Relaxed structures: amorphous C74Si16O10 at 2.213 g/cm³

A learned potential made each cell by melting and quenching, and DFT then relaxed it at 0 K.

A cell of the glass, at a fixed density (74 C, 10 O and 16 Si atoms), relaxed in r2SCAN+rVV10:
100
Lattice="10.3978 0 0 0 10.3978 0 0 0 10.3978" pbc="T T T"
C 0.936 2.678 0.006
C 4.941 5.78 0.137
C 7.453 7.217 0.107
C 6.988 4.46 0.227
C 8.465 4.736 0.214
C 4.262 9.597 0.296
C 2.953 1.223 0.409
C 4.331 7.174 0.374
C 9.822 6.732 0.463
C 1.801 6.896 0.507
C 7.923 8.531 0.614
C 6.11 5.425 0.765
Si 9.564 8.53 1.211
C 0.387 2.268 1.26
C 6.672 6.625 1.331
C 2.18 0.605 1.438
C 3.605 9.105 1.484
C 9.162 4.791 1.584
C 9.898 5.93 1.687
C 3.89 7.75 1.735
O 8.003 2.265 1.839
C 0.955 1.199 1.898
C 1.698 6.89 1.974
C 2.624 9.886 2.147
Si 9.409 3.094 2.204
Si 7.286 8.895 2.222
C 6.412 7.286 2.529
C 0.5 6.475 2.584
C 3.001 6.946 2.58
O 6.652 10.362 2.558
Si 7.747 1.114 2.935
C 9.096 9.096 3.004
C 0.411 0.707 3.187
C 9.345 0.16 3.386
C 3.382 5.946 3.486
C 5.841 6.74 3.776
Si 1.773 9.778 3.816
C 4.753 5.861 3.99
C 0.218 6.483 4.004
O 4.638 1.473 4.209
O 7.202 1.886 4.227
Si 0.024 2.335 4.184
C 2.34 5.157 4.159
Si 2.09 3.327 4.317
C 9.011 8.38 4.254
Si 3.044 1.24 4.571
C 9.422 7.058 4.603
C 1.154 5.795 4.789
C 9.203 0.193 4.894
Si 5.881 2.02 5.091
C 8.81 9.314 5.368
C 9.631 1.331 5.515
O 5.89 3.579 5.518
Si 4.91 4.888 5.601
Si 6.228 7.316 5.614
C 9.062 6.747 5.934
O 5.482 8.764 5.903
C 0.845 5.638 6.142
O 5.861 1.052 6.377
Si 3.006 3.877 6.355
O 5.574 6.083 6.497
C 7.883 7.458 6.619
C 8.264 8.934 6.612
C 10.038 6.117 6.673
Si 2.586 0.83 6.921
Si 5.33 10.023 6.937
C 1.684 4.899 7.1
Si 10.114 1.232 7.228
O 1.096 0.269 7.374
O 3.762 10.17 7.381
C 2.708 2.576 7.701
C 7.882 9.802 7.688
Si 0.805 3.247 7.775
C 8.549 0.592 8.06
C 9.937 6.103 8.089
C 7.676 7.011 8.07
C 1.936 5.64 8.352
C 6.473 9.787 8.406
C 8.742 6.35 8.681
C 7.713 1.363 8.927
C 0.727 6.155 8.865
C 3.076 2.848 9.023
C 6.818 7.438 9.084
C 5.911 8.525 9.106
C 6.479 0.694 9.166
C 3.071 5.828 9.151
C 7.933 2.703 9.454
C 0.089 3.295 9.472
C 4.283 3.598 9.464
C 4.209 5.023 9.568
C 5.305 1.31 9.744
C 9.029 3.533 9.732
C 5.381 2.76 9.763
C 6.699 3.333 9.909
C 2.325 2.284 10.124
C 8.619 6.243 10.134
C 4.92 8.497 10.063
C 0.666 6.61 10.163
C 2.983 6.801 10.202
C 4.21 0.591 10.36

A cell of the glass, at a fixed density (74 C, 10 O and 16 Si atoms), relaxed in r2SCAN+rVV10:
100
Lattice="10.3978 0 0 0 10.3978 0 0 0 10.3978" pbc="T T T"
C 1.888 7.854 0.02
C 4.237 4.908 0.107
C 0.419 7.143 0.106
O 6.383 7.483 0.222
O 3.462 0.179 0.343
C 7.247 2.644 0.279
C 6.021 3.322 0.397
C 2.798 6.73 0.373
C 0.26 10.284 0.429
C 9.682 0.956 0.747
O 7.204 9.702 1.244
C 0.985 3.061 1.274
C 3.641 4.452 1.315
C 1.883 8.645 1.409
C 0.171 6.974 1.486
C 0.862 9.723 1.529
C 7.701 2.301 1.631
Si 6.342 8.336 1.641
C 10.264 2.074 1.677
C 2.31 6.278 1.651
Si 3.453 9.635 1.694
C 5.612 3.247 1.773
O 4.748 8.689 1.756
Si 8.135 0.473 1.923
C 9.035 2.944 1.934
C 2.405 4.93 1.877
C 1.446 7.425 2.234
C 4.415 3.766 2.288
C 8.937 4.186 2.332
C 1.495 3.821 2.35
C 9.819 6.296 2.436
C 6.65 2.742 2.56
C 8.623 5.44 2.612
C 0.662 10.344 2.83
C 0.358 1.344 2.88
O 3.448 0.13 3.06
C 1.233 3.427 3.722
C 4.274 3.891 3.706
C 0.113 6.332 3.748
C 1.128 7.344 3.726
C 7.818 5.863 3.783
C 6.625 2.879 3.932
Si 6.991 7.509 3.858
O 5.835 10.266 3.931
C 0.727 2.128 4.001
C 0.984 9.831 4.148
Si 7.451 0.07 4.205
C 5.411 3.452 4.425
Si 4.301 10.193 4.429
C 8.16 8.831 4.469
C 3.251 4.484 4.659
C 1.196 8.462 4.713
C 1.907 4.194 4.779
C 9.953 5.672 4.843
C 8.522 5.663 4.977
Si 9.72 9.195 5.073
C 5.767 7.275 5.265
Si 4.169 7.981 5.341
Si 1.067 0.872 5.352
Si 7.494 2.056 5.513
O 4.084 0.947 5.584
C 5.355 3.661 5.81
C 1.211 4.449 6.104
C 0.109 5.27 6.101
C 1.617 8.523 6.215
Si 3.998 4.687 6.431
C 8.197 5.793 6.391
C 6.344 3.097 6.522
C 10.222 10.342 6.527
Si 2.897 1.361 6.674
C 2.839 7.809 6.687
Si 6.504 6.53 6.791
C 9.423 5.633 7.105
C 0.876 9.361 7.103
C 8.485 1.828 7.155
Si 2.223 3.564 7.43
C 9.421 0.804 7.469
C 5.042 5.586 7.742
C 6.6 3.381 7.866
C 3.078 7.58 8.044
O 6.796 7.66 7.98
O 3.322 0.613 8.074
C 7.739 2.52 8.236
C 9.778 6.027 8.387
C 5.727 4.381 8.55
C 1.121 9.305 8.517
C 4.236 6.686 8.662
C 9.734 0.615 8.833
C 1.631 3.452 9.142
C 2.281 8.48 9.053
O 5.107 9.354 9.137
Si 5.716 7.836 9.174
Si 3.601 9.942 9.246
C 10.22 6.565 9.417
C 0.325 10.091 9.38
C 8.06 2.246 9.583
C 9.13 1.362 9.839
C 5.358 4.211 9.903
C 3.677 6.075 9.942
C 1.326 3.27 10.328

A cell of the glass, at a fixed density (74 C, 10 O and 16 Si atoms), relaxed in r2SCAN+rVV10:
100
Lattice="10.3978 0 0 0 10.3978 0 0 0 10.3978" pbc="T T T"
C 5.726 2.863 0.031
C 4.323 3.216 0.036
Si 7.751 0.988 0.313
O 6.334 7.646 0.305
Si 7.967 7.906 0.408
C 9.981 5.186 0.61
C 7.707 4.274 0.707
C 3.826 4.298 0.79
C 2.446 4.571 0.814
C 8.63 5.367 0.862
C 8.128 9.69 1.047
C 0.465 5.79 1.566
O 4.247 7.344 1.628
C 8.119 6.553 1.742
C 1.8 5.412 1.753
Si 5.983 6.929 1.808
Si 7.812 2.766 1.934
O 0.697 0.77 2.018
Si 5.12 4.78 2.03
O 1.984 8.725 2.166
C 8.505 9.827 2.354
Si 3.034 7.554 2.636
C 10.371 6.39 2.748
C 6.276 3.39 2.799
Si 9.669 0.785 2.899
O 9.075 2.335 2.971
C 8.953 6.662 3.046
Si 1.54 10.079 2.983
C 2.205 5.889 3.115
O 6.098 7.774 3.289
C 4.342 4.845 3.713
C 0.936 6.278 3.725
Si 8.883 8.684 3.809
C 6.601 4.31 3.95
C 3.135 5.296 4.113
O 3.539 7.948 4.137
O 3.702 2.165 4.161
Si 5.25 2.689 4.205
C 8.72 5.675 4.183
C 0.049 9.915 4.159
Si 3.239 0.586 4.409
Si 5.077 8.392 4.432
C 7.762 4.775 4.574
C 4.881 10.167 4.577
C 5.411 4.646 4.681
C 6.054 0.329 5.07
C 0.624 6.059 5.073
C 6.327 1.702 5.287
C 9.691 5.718 5.271
C 2.936 5.511 5.524
Si 7.556 9.668 5.649
Si 0.54 0.26 5.744
O 2.143 0.611 5.743
O 5.666 7.96 5.879
C 5.386 5.225 5.994
C 1.674 5.832 6.034
C 8.423 0.882 6.123
C 7.456 2.01 6.118
C 7.771 4.623 6.109
C 9.08 5.234 6.414
C 4.076 5.644 6.393
C 6.618 5.451 6.675
C 9.645 0.912 6.812
C 7.767 3.241 6.786
C 1.51 6.2 7.395
C 3.951 6.514 7.481
Si 5.475 7.58 7.518
C 7.637 9.393 7.544
C 9.356 5.801 7.65
C 6.918 6.402 7.696
C 0.23 6.356 8.01
C 2.671 6.84 7.967
C 8.257 6.523 8.208
C 8.793 9.011 8.338
C 7.022 0.023 8.361
C 9.421 0.978 8.36
C 4.851 9.024 8.478
Si 7.961 3.129 8.638
C 2.44 8.027 8.734
C 9.728 9.956 8.715
C 7.96 1.16 8.834
C 3.455 9.071 8.847
C 5.691 10.121 8.828
C 0.024 7.368 8.925
C 8.901 7.651 9.018
C 10.269 1.991 9.056
C 1.075 8.311 9.082
C 0.645 9.65 9.144
C 1.584 0.273 9.23
C 2.946 10.357 9.222
C 1.165 1.627 9.371
C 9.729 3.238 9.377
C 3.808 0.995 9.584
C 5.15 0.699 9.693
C 2.029 2.604 9.88
C 3.388 2.272 9.978
C 6.857 3.794 10.137
C 0.124 4.099 10.213
C 6.019 1.514 10.384
C 1.52 3.82 10.367

A cell of the glass, at a fixed density (74 C, 10 O and 16 Si atoms), relaxed in r2SCAN+rVV10:
100
Lattice="10.3978 0 0 0 10.3978 0 0 0 10.3978" pbc="T T T"
C 3.441 3.624 0.122
C 8.839 4.587 0.104
C 5.552 5.001 0.271
C 4.116 4.878 0.417
C 7.532 6.612 0.361
C 6.128 6.304 0.478
C 3.906 7.389 0.645
C 8.684 5.845 0.651
C 5.295 7.465 0.68
C 3.373 6.061 0.809
C 0.276 7.546 0.778
C 2.794 8.506 0.887
C 6.06 8.756 0.877
C 5.191 9.901 0.918
C 9.779 6.565 1.436
C 1.647 7.571 1.443
C 2.143 6.127 1.462
C 3.276 9.297 2.14
C 1.348 5.178 2.199
C 4.429 10.054 2.155
C 0.025 5.538 2.262
Si 7.167 8.908 2.649
Si 0.032 0.427 2.967
C 7.451 0.389 2.961
C 8.689 1.132 2.998
Si 2.075 1.436 3.109
C 9.463 4.805 3.086
Si 8.923 7.387 3.063
C 9.77 3.436 3.213
Si 2.089 8.278 3.217
C 4.853 0.537 3.288
Si 1.279 3.582 3.321
C 8.69 2.494 3.472
C 6.268 0.897 3.618
C 8.54 5.657 3.736
C 3.738 1.102 3.932
O 2.862 7.257 4.229
Si 0.133 8.903 4.189
C 7.654 2.789 4.423
O 5.461 6.928 4.486
C 6.663 1.795 4.738
O 1.74 4.097 4.84
Si 6.418 8.256 4.813
C 8.173 5.221 5.048
Si 4.053 6.935 5.302
C 7.946 3.847 5.4
Si 3.717 1.265 5.79
C 5.299 9.353 5.85
O 3.722 5.485 5.953
C 7.735 7.585 5.987
O 2.331 0.461 6.144
C 6.441 1.434 6.136
Si 2.725 4.206 6.128
C 8.186 6.228 6.075
Si 0.973 9.956 6.162
O 3.568 2.815 6.314
C 5.357 0.378 6.521
C 4.401 8.419 6.453
O 10.152 0.539 6.662
C 7.985 3.337 6.726
C 7.323 2.091 7.036
C 8.278 8.177 7.171
C 9.056 6.066 7.254
O 1.242 8.837 7.303
O 1.886 4.45 7.493
C 8.83 3.769 7.802
C 3.983 8.667 7.802
C 9.618 4.951 7.871
C 9.126 7.339 7.859
Si 9.292 0.32 8.028
C 8.278 9.219 8.221
C 7.946 1.616 8.332
Si 5.185 9.931 8.304
Si 2.333 8.355 8.431
Si 1.047 5.308 8.601
O 1.772 6.797 8.67
C 8.541 2.82 9.021
C 7.065 9.726 8.982
C 7.133 0.788 9.222
C 9.056 8.095 9.202
C 10.389 0.269 9.465
C 0.363 1.598 9.783
C 9.817 2.616 9.78
C 6.138 1.304 9.938
C 7.776 3.809 9.944
C 0.667 9.547 9.936
C 4.996 0.319 10.139
C 7.879 7.821 10.101
C 10.301 8.332 10.095
C 7.001 8.837 10.145
C 2.144 9.577 10.137
C 2.564 0.718 10.239
C 1.666 1.867 10.236
C 5.665 2.629 10.167
C 6.371 3.854 10.218
C 1.044 4.283 10.184
C 3.843 1.172 10.255
C 2.052 3.268 10.346
C 10.099 3.862 10.324
C 4.278 2.529 10.353
